Relaxed structures: SrAu2F12

In SrAu2F12, every Sr atom was replaced by Mg or Ba. Each began in the structure of SrAu2F12, and the atoms and the lattice relaxed within its symmetry.

SrAu2F12 (P-4m2), unstable to distortion according to a learned potential, relaxed in rev-vdW-DF2 (Quantum ESPRESSO):
{"group": "P-4m2", "cell": {"a": 6.147, "c": 6.765}, "sites": [["Au", "2g", 0, 0.5, 0.2526], ["F", "2g", 0, 0.5, 0.5362], ["F", "2g", 0, 0.5, 0.9646], ["F", "8l", 0.2093, 0.2633, 0.2425], ["Sr", "1a", 0, 0, 0]]}

SrAu2F12 (P-4m2), unstable to distortion according to a learned potential, relaxed in r2SCAN+D3(BJ) (VASP):
{"group": "P-4m2", "cell": {"a": 6.095, "c": 6.501}, "sites": [["Au", "2g", 0, 0.5, 0.2607], ["F", "2g", 0, 0.5, 0.5528], ["F", "2g", 0, 0.5, 0.9639], ["F", "8l", 0.2091, 0.2638, 0.2505], ["Sr", "1a", 0, 0, 0]]}

MgAu2F12 (P-4m2), unstable to distortion according to a learned potential, relaxed in HSE06+D3 (VASP):
{"group": "P-4m2", "cell": {"a": 5.956, "c": 6.58}, "sites": [["Au", "2g", 0, 0.5, 0.2156], ["F", "2g", 0, 0.5, 0.5028], ["F", "2g", 0, 0.5, 0.9277], ["F", "8l", 0.1996, 0.249, 0.2033], ["Mg", "1a", 0, 0, 0]]}

MgAu2F12 (P-4m2), unstable to distortion according to a learned potential, relaxed in rev-vdW-DF2 (Quantum ESPRESSO):
{"group": "P-4m2", "cell": {"a": 6.009, "c": 6.6}, "sites": [["Au", "2g", 0, 0.5, 0.2131], ["F", "2g", 0, 0.5, 0.5044], ["F", "2g", 0, 0.5, 0.9198], ["F", "8l", 0.2013, 0.2451, 0.2007], ["Mg", "1a", 0, 0, 0]]}

BaAu2F12 (P-4m2), relaxed in rev-vdW-DF2 (Quantum ESPRESSO):
{"group": "P-4m2", "cell": {"a": 6.306, "c": 6.702}, "sites": [["Au", "2g", 0, 0.5, 0.2777], ["Ba", "1a", 0, 0, 0], ["F", "2g", 0, 0.5, 0.5641], ["F", "2g", 0, 0.5, 0.986], ["F", "8l", 0.2076, 0.2726, 0.269]]}

BaAu2F12 (P-4m2), relaxed in r2SCAN+D3(BJ) (VASP):
{"group": "P-4m2", "cell": {"a": 6.229, "c": 6.517}, "sites": [["Au", "2g", 0, 0.5, 0.2829], ["Ba", "1a", 0, 0, 0], ["F", "2g", 0, 0.5, 0.5745], ["F", "2g", 0, 0.5, 0.9858], ["F", "8l", 0.2083, 0.2723, 0.274]]}
